Relaxed structures: Al3PO7

One point defect at a time was put into Al3PO7: O vacancy (4-fold site); O vacancy (2-fold site); Al vacancy. The perfect cell has 33 atoms. Its lattice was held, and the atoms relaxed.

Al3PO7 (R3m), relaxed in HSE06 (VASP):
{"group": "R3m", "cell": {"a": 7.705, "c": 6.497}, "sites": [["Al", "9b", 0.0787, 0.5394, 0.6672], ["O", "3a", 0, 0, 0.8258], ["O", "9b", 0.2064, 0.4129, 0.7723], ["O", "9b", 0.2164, 0.1082, 0.5205], ["P", "3a", 0, 0, 0.5831]]}

Al3PO7 (R3m), relaxed in MS-B86bl (VASP):
{"group": "R3m", "cell": {"a": 7.764, "c": 6.559}, "sites": [["Al", "9b", 0.0787, 0.5393, 0.667], ["O", "3a", 0, 0, 0.8256], ["O", "9b", 0.2066, 0.4133, 0.7725], ["O", "9b", 0.2168, 0.1084, 0.5207], ["P", "3a", 0, 0, 0.5825]]}

Al3PO7 (R3m), relaxed in vdW-DF-C09 (SIESTA):
{"group": "R3m", "cell": {"a": 7.728, "c": 6.57}, "sites": [["Al", "9b", 0.0779, 0.5389, 0.6631], ["O", "3a", 0, 0, 0.8284], ["O", "9b", 0.2062, 0.4124, 0.7701], ["O", "9b", 0.2216, 0.1108, 0.526], ["P", "3a", 0, 0, 0.5828]]}

A neutral O vacancy (4-fold site) in Al3PO7 (R3m), 33-atom cell, relaxed in HSE06 (VASP):
{"group": "P3m1", "cell": {"a": 7.705, "c": 6.497}, "sites": [["Al", "3d", 0.0766, 0.5383, 0.665], ["Al", "3d", 0.1308, 0.2616, 0.0004], ["Al", "3d", 0.4067, 0.2034, 0.3354], ["O", "1b", "1/3", "2/3", 0.4941], ["O", "1c", "2/3", "1/3", 0.1579], ["O", "3d", 0.207, 0.4139, 0.7724], ["O", "3d", 0.2152, 0.1076, 0.5228], ["O", "3d", 0.2253, 0.4505, 0.1897], ["O", "3d", 0.2489, 0.1244, 0.0941], ["O", "3d", 0.5393, 0.0786, 0.4354], ["O", "3d", 0.5584, 0.1169, 0.853], ["P", "1a", 0, 0, 0.6135], ["P", "1b", "1/3", "2/3", 0.2528], ["P", "1c", "2/3", "1/3", 0.9164]]}

A neutral O vacancy (4-fold site) in Al3PO7 (R3m), 33-atom cell, relaxed in PBEsol (VASP):
{"group": "P3m1", "cell": {"a": 7.714, "c": 6.529}, "sites": [["Al", "3d", 0.0764, 0.5382, 0.3365], ["Al", "3d", 0.1307, 0.2613, 0.0014], ["Al", "3d", 0.4064, 0.2032, 0.6658], ["O", "1b", "1/3", "2/3", 0.5049], ["O", "1c", "2/3", "1/3", 0.8406], ["O", "3d", 0.2068, 0.4136, 0.2287], ["O", "3d", 0.2171, 0.1085, 0.4748], ["O", "3d", 0.2242, 0.4483, 0.8091], ["O", "3d", 0.2494, 0.1247, 0.9064], ["O", "3d", 0.5391, 0.0782, 0.5656], ["O", "3d", 0.5574, 0.1147, 0.1454], ["P", "1a", 0, 0, 0.3839], ["P", "1b", "1/3", "2/3", 0.7475], ["P", "1c", "2/3", "1/3", 0.0834]]}

A neutral O vacancy (4-fold site) in Al3PO7 (R3m), 33-atom cell, relaxed in r2SCAN (VASP):
{"group": "P3m1", "cell": {"a": 7.694, "c": 6.501}, "sites": [["Al", "3d", 0.0767, 0.5383, 0.3355], ["Al", "3d", 0.1307, 0.2615, 0.0001], ["Al", "3d", 0.4068, 0.2034, 0.6652], ["O", "1b", "1/3", "2/3", 0.5054], ["O", "1c", "2/3", "1/3", 0.8416], ["O", "3d", 0.2069, 0.4137, 0.2278], ["O", "3d", 0.216, 0.108, 0.4765], ["O", "3d", 0.2248, 0.4497, 0.8099], ["O", "3d", 0.2493, 0.1246, 0.906], ["O", "3d", 0.5391, 0.0782, 0.565], ["O", "3d", 0.558, 0.116, 0.1466], ["P", "1a", 0, 0, 0.3856], ["P", "1b", "1/3", "2/3", 0.7471], ["P", "1c", "2/3", "1/3", 0.0836]]}

A neutral O vacancy (4-fold site) in Al3PO7 (R3m), 33-atom cell, relaxed in MS-B86bl (VASP):
{"group": "P3m1", "cell": {"a": 7.764, "c": 6.559}, "sites": [["Al", "3d", 0.0764, 0.5382, 0.6649], ["Al", "3d", 0.1307, 0.2615, 0.0001], ["Al", "3d", 0.4068, 0.2034, 0.3355], ["O", "1b", "1/3", "2/3", 0.4938], ["O", "1c", "2/3", "1/3", 0.1577], ["O", "3d", 0.2072, 0.4143, 0.7726], ["O", "3d", 0.2156, 0.1078, 0.5228], ["O", "3d", 0.225, 0.4501, 0.1897], ["O", "3d", 0.2486, 0.1243, 0.0942], ["O", "3d", 0.5395, 0.0791, 0.4357], ["O", "3d", 0.5582, 0.1165, 0.8532], ["P", "1a", 0, 0, 0.6134], ["P", "1b", "1/3", "2/3", 0.2521], ["P", "1c", "2/3", "1/3", 0.9158]]}

A neutral O vacancy (4-fold site) in Al3PO7 (R3m), 33-atom cell, relaxed in vdW-DF-C09 (SIESTA):
{"group": "P3m1", "cell": {"a": 7.728, "c": 6.57}, "sites": [["Al", "3d", 0.2025, 0.405, 0.3317], ["Al", "3d", 0.2621, 0.1311, 0.9953], ["Al", "3d", 0.5376, 0.0752, 0.6603], ["O", "1b", "1/3", "2/3", 0.1607], ["O", "1c", "2/3", "1/3", 0.4958], ["O", "3d", 0.0779, 0.539, 0.4323], ["O", "3d", 0.1101, 0.2202, 0.5307], ["O", "3d", 0.1116, 0.5558, 0.8585], ["O", "3d", 0.1248, 0.2496, 0.0917], ["O", "3d", 0.4141, 0.2071, 0.7696], ["O", "3d", 0.4451, 0.2225, 0.1945], ["P", "1a", 0, 0, 0.6209], ["P", "1b", "1/3", "2/3", 0.9165], ["P", "1c", "2/3", "1/3", 0.2517]]}

A neutral O vacancy (2-fold site) in Al3PO7 (R3m), 33-atom cell, relaxed in HSE06 (VASP):
32
Lattice="0 0 -6.4974 -7.7051 0 0 3.8525 6.6728 0" pbc="T T T"
O -6.218 0.844 -5.845
O -3.84 4.963 -5.845
O -1.417 0.818 -5.705
O -3.829 2.211 -5.439
O 0.002 3.003 -5.299
O -1.251 5.171 -5.283
O 1.253 5.169 -5.299
P 0.005 4.446 -4.883
Al -2.333 1.347 -4.267
Al -5.334 1.36 -4.317
Al -3.845 3.939 -4.317
O -3.805 0.528 -3.595
O -2.359 3.032 -3.595
O -5.3 3.06 -3.649
O 0.003 4.447 -3.305
O -6.544 0.76 -3.163
O -3.93 5.287 -3.163
P -0.204 0.118 -2.831
Al 1.5 3.583 -2.168
Al -1.454 3.613 -2.135
Al -0.003 6.125 -2.135
O 0.014 2.763 -1.486
O -1.482 5.304 -1.483
O 1.467 5.279 -1.486
O -0.121 0.07 -1.178
O -5.058 2.92 -0.966
O -3.796 0.754 -0.915
O -2.551 2.91 -0.915
P -3.818 2.204 -0.517
Al 0.004 1.68 -0.015
Al -2.386 5.826 -0.007
Al 2.399 5.83 -0.015

A neutral O vacancy (2-fold site) in Al3PO7 (R3m), 33-atom cell, relaxed in PBEsol (VASP):
32
Lattice="0 0 -6.5285 -7.7145 0 0 3.8572 6.6809 0" pbc="T T T"
O -6.223 0.854 -5.879
O -3.851 4.962 -5.879
O -1.416 0.818 -5.733
O -3.829 2.211 -5.454
O -0.01 3 -5.318
O -1.278 5.192 -5.292
O 1.255 5.189 -5.318
P -0.006 4.457 -4.907
Al -2.334 1.348 -4.29
Al -5.338 1.36 -4.347
Al -3.846 3.943 -4.347
O -5.311 3.066 -3.678
O -3.811 0.527 -3.611
O -2.362 3.037 -3.611
O 0 4.454 -3.311
O -6.541 0.766 -3.17
O -3.933 5.281 -3.17
P -0.209 0.121 -2.85
Al -1.453 3.619 -2.151
Al 1.506 3.585 -2.19
Al -0.004 6.13 -2.151
O 0.018 2.762 -1.5
O -1.488 5.313 -1.492
O 1.474 5.284 -1.5
O -0.116 0.067 -1.173
O -5.066 2.925 -0.971
O -3.788 0.734 -0.903
O -2.53 2.914 -0.903
P -3.815 2.203 -0.518
Al 0.001 1.686 -0.022
Al -2.4 5.84 -0.019
Al 2.397 5.837 -0.022

A neutral O vacancy (2-fold site) in Al3PO7 (R3m), 33-atom cell, relaxed in r2SCAN (VASP):
32
Lattice="0 0 -6.5012 -7.6936 0 0 3.8468 6.6629 0" pbc="T T T"
O -6.207 0.847 -5.852
O -3.837 4.952 -5.852
O -1.416 0.818 -5.71
O -3.824 2.208 -5.438
O -0.002 2.996 -5.3
O -1.259 5.169 -5.28
O 1.251 5.167 -5.3
P 0.001 4.441 -4.885
Al -2.319 1.339 -4.26
Al -5.321 1.359 -4.326
Al -3.837 3.929 -4.326
O -5.296 3.058 -3.656
O -3.799 0.525 -3.596
O -2.354 3.027 -3.596
O 0.001 4.441 -3.303
O -6.529 0.761 -3.165
O -3.924 5.273 -3.165
P -0.204 0.118 -2.837
Al 1.498 3.577 -2.174
Al -1.451 3.609 -2.138
Al -0.005 6.115 -2.138
O 0.015 2.757 -1.488
O -1.485 5.299 -1.485
O 1.466 5.271 -1.488
O -0.122 0.071 -1.176
O -5.051 2.916 -0.969
O -3.786 0.745 -0.908
O -2.538 2.906 -0.908
P -3.81 2.2 -0.515
Al 0.001 1.679 -0.018
Al -2.386 5.82 -0.011
Al 2.393 5.822 -0.018

A neutral O vacancy (2-fold site) in Al3PO7 (R3m), 33-atom cell, relaxed in MS-B86bl (VASP):
32
Lattice="0 0 -6.559 -7.7641 0 0 3.882 6.7239 0" pbc="T T T"
O -6.267 0.85 -5.898
O -3.869 5.003 -5.898
O -1.428 0.825 -5.761
O -3.858 2.227 -5.493
O 0.002 3.024 -5.349
O -1.264 5.212 -5.329
O 1.265 5.21 -5.349
P 0.005 4.48 -4.933
Al -5.376 1.37 -4.359
Al -3.875 3.971 -4.359
Al -2.357 1.361 -4.315
O -5.338 3.082 -3.682
O -3.835 0.533 -3.629
O -2.379 3.054 -3.629
O 0.004 4.48 -3.337
O -6.588 0.765 -3.189
O -3.957 5.323 -3.189
P -0.205 0.118 -2.862
Al -1.465 3.64 -2.157
Al 1.51 3.611 -2.19
Al -0.002 6.173 -2.157
O 0.014 2.785 -1.5
O -1.49 5.343 -1.495
O 1.477 5.319 -1.5
O -0.118 0.068 -1.184
O -5.101 2.945 -0.973
O -3.826 0.758 -0.923
O -2.569 2.935 -0.923
P -3.849 2.222 -0.527
Al 0.004 1.693 -0.016
Al -2.404 5.87 -0.007
Al 2.418 5.874 -0.016

A neutral O vacancy (2-fold site) in Al3PO7 (R3m), 33-atom cell, relaxed in vdW-DF-C09 (SIESTA):
32
Lattice="0 0 -6.5704 -7.7277 0 0 3.8638 6.6924 0" pbc="T T T"
O -6.236 0.87 -5.937
O -3.872 4.965 -5.937
O -1.41 0.814 -5.768
O -3.83 2.211 -5.476
O -0.034 3 -5.334
O -1.323 5.226 -5.286
O 1.249 5.222 -5.334
P -0.027 4.477 -4.938
Al -5.34 1.356 -4.399
Al -3.844 3.946 -4.399
Al -2.299 1.327 -4.293
O -5.326 3.075 -3.73
O -3.811 0.531 -3.626
O -2.365 3.035 -3.626
O -0.01 4.467 -3.323
O -6.533 0.775 -3.175
O -3.938 5.27 -3.175
P -0.216 0.125 -2.889
Al -1.46 3.631 -2.172
Al 1.521 3.584 -2.231
Al -0.01 6.142 -2.172
O 0.025 2.771 -1.523
O -1.503 5.329 -1.504
O 1.477 5.285 -1.523
O -0.131 0.075 -1.184
O -5.064 2.924 -0.98
O -3.765 0.7 -0.864
O -2.489 2.911 -0.864
P -3.804 2.196 -0.516
Al -0.012 1.705 -0.04
Al 2.382 5.85 -0.04
Al -2.419 5.858 -0.037

A neutral Al vacancy in Al3PO7 (R3m), 33-atom cell, spin-polarized, relaxed in HSE06 (VASP):
32
Lattice="0 0 -6.4974 -7.7051 0 0 3.8525 6.6728 0" pbc="T T T"
Al -2.365 5.814 -6.489
O -6.221 0.842 -5.88
O -1.416 0.818 -5.901
O -3.839 4.967 -5.88
O -3.948 2.279 -5.426
O 0.021 2.994 -5.268
O -1.229 5.158 -5.284
O 1.27 5.158 -5.268
P 0.015 4.44 -4.849
Al -5.379 1.464 -4.413
Al -3.957 3.926 -4.413
O -5.377 3.104 -3.689
O -4.215 0.437 -3.477
O -2.486 3.432 -3.477
O 0.021 4.437 -3.272
O -6.532 0.768 -3.217
O -1.352 0.781 -3.229
O -3.931 5.273 -3.217
P -0.116 0.067 -2.799
Al 1.544 3.557 -2.169
Al -1.391 3.585 -2.048
Al 0.052 6.085 -2.048
O 0.089 2.759 -1.459
O 1.508 5.216 -1.459
O -1.441 5.281 -1.431
O -0.04 0.023 -1.207
O -4.94 2.852 -1.092
O -3.696 0.699 -0.82
O -2.453 2.852 -0.82
P -3.755 2.168 -0.469
Al 0.057 1.721 -0.011
Al 2.391 5.763 -0.011

A neutral Al vacancy in Al3PO7 (R3m), 33-atom cell, spin-polarized, relaxed in PBEsol (VASP):
32
Lattice="0 0 -6.5285 -7.7145 0 0 3.8572 6.6809 0" pbc="T T T"
Al 0.012 1.741 -6.521
Al -2.393 5.835 -6.523
Al 2.356 5.8 -6.521
O -1.412 0.815 -5.907
O -6.231 0.868 -5.919
O -3.868 4.962 -5.919
O -3.923 2.265 -5.454
O -0.024 3.014 -5.283
O -1.289 5.198 -5.266
O 1.235 5.195 -5.283
P -0.023 4.467 -4.859
Al -5.329 1.439 -4.443
Al -3.911 3.896 -4.443
O -5.379 3.106 -3.735
O -4.226 0.437 -3.47
O -2.492 3.441 -3.47
O -6.575 0.812 -3.268
O 0.017 4.444 -3.268
O -3.991 5.288 -3.268
O -1.372 0.792 -3.239
P -0.107 0.062 -2.8
Al 1.564 3.551 -2.192
Al -1.391 3.595 -2.087
Al 0.049 6.088 -2.087
O 0.101 2.75 -1.477
O 1.526 5.219 -1.477
O -1.443 5.287 -1.42
O -0.009 0.005 -1.223
O -4.903 2.831 -1.131
O -3.649 0.655 -0.798
O -2.392 2.833 -0.798
P -3.718 2.147 -0.475

A neutral Al vacancy in Al3PO7 (R3m), 33-atom cell, spin-polarized, relaxed in r2SCAN (VASP):
32
Lattice="0 0 -6.5012 -7.6936 0 0 3.8468 6.6629 0" pbc="T T T"
Al 0.033 1.73 -6.499
Al -2.377 5.814 -6.49
Al 2.365 5.769 -6.499
O -1.409 0.814 -5.876
O -6.216 0.856 -5.888
O -3.849 4.955 -5.888
O -3.928 2.268 -5.434
O -0.012 3.004 -5.266
O -1.263 5.171 -5.261
O 1.24 5.171 -5.266
P -0.012 4.449 -4.843
Al -5.341 1.452 -4.423
Al -3.928 3.899 -4.423
O -5.374 3.103 -3.71
O -4.198 0.446 -3.467
O -2.486 3.413 -3.467
O -1.343 0.776 -3.268
O 0.01 4.436 -3.263
O -6.519 0.775 -3.226
O -3.931 5.258 -3.226
P -0.103 0.06 -2.802
Al 1.554 3.545 -2.174
Al -1.386 3.585 -2.06
Al 0.049 6.071 -2.06
O 0.097 2.749 -1.464
O 1.514 5.204 -1.464
O -1.448 5.278 -1.424
O -0.05 0.029 -1.216
O -4.905 2.832 -1.116
O -3.661 0.674 -0.808
O -2.414 2.834 -0.808
P -3.725 2.15 -0.473

A neutral Al vacancy in Al3PO7 (R3m), 33-atom cell, spin-polarized, relaxed in MS-B86bl (VASP):
32
Lattice="0 0 -6.559 -7.7641 0 0 3.882 6.7239 0" pbc="T T T"
Al -2.388 5.862 -6.541
O -1.415 0.817 -5.963
O -6.273 0.854 -5.931
O -3.876 5.006 -5.931
O -3.971 2.293 -5.485
O 0.006 3.024 -5.315
O -1.254 5.206 -5.32
O 1.266 5.207 -5.315
P 0.003 4.481 -4.893
Al -5.388 1.465 -4.458
Al -3.963 3.934 -4.458
O -5.411 3.124 -3.729
O -4.255 0.441 -3.496
O -2.51 3.464 -3.496
O -6.578 0.782 -3.255
O -1.339 0.773 -3.281
O 0.021 4.47 -3.299
O -3.966 5.305 -3.255
P -0.092 0.053 -2.821
Al 1.552 3.587 -2.198
Al -1.412 3.622 -2.075
Al 0.04 6.136 -2.075
O 0.083 2.779 -1.476
O 1.517 5.263 -1.476
O -1.455 5.322 -1.432
O -0.022 0.013 -1.229
O -4.982 2.876 -1.105
O -3.723 0.701 -0.826
O -2.469 2.874 -0.826
P -3.784 2.185 -0.483
Al 0.048 1.744 -0.002
Al 2.396 5.811 -0.002

A neutral Al vacancy in Al3PO7 (R3m), 33-atom cell, spin-polarized, relaxed in vdW-DF-C09 (SIESTA):
32
Lattice="0 0 -6.5704 -7.7277 0 0 3.8638 6.6924 0" pbc="T T T"
O -6.239 0.882 -5.983
O -3.883 4.962 -5.983
O -1.417 0.818 -5.875
O -3.898 2.251 -5.479
O -0.05 3.012 -5.299
O -1.331 5.23 -5.262
O 1.231 5.23 -5.299
P -0.038 4.484 -4.894
Al -5.34 1.427 -4.49
Al -3.906 3.911 -4.49
O -5.396 3.116 -3.8
O -4.212 0.462 -3.484
O -2.506 3.417 -3.484
O -6.624 0.849 -3.293
O 0.018 4.451 -3.282
O -4.047 5.312 -3.293
O -1.452 0.838 -3.22
P -0.156 0.09 -2.825
Al 1.594 3.541 -2.229
Al -1.379 3.584 -2.12
Al 0.071 6.095 -2.12
O 0.127 2.754 -1.493
O 1.543 5.205 -1.493
O -1.445 5.296 -1.445
O -0.038 0.022 -1.224
O -4.857 2.804 -1.172
O -3.597 0.603 -0.757
O -2.321 2.814 -0.757
P -3.68 2.125 -0.472
Al -0.011 1.748 -0.005
Al -2.403 5.849 -0.023
Al 2.345 5.828 -0.005
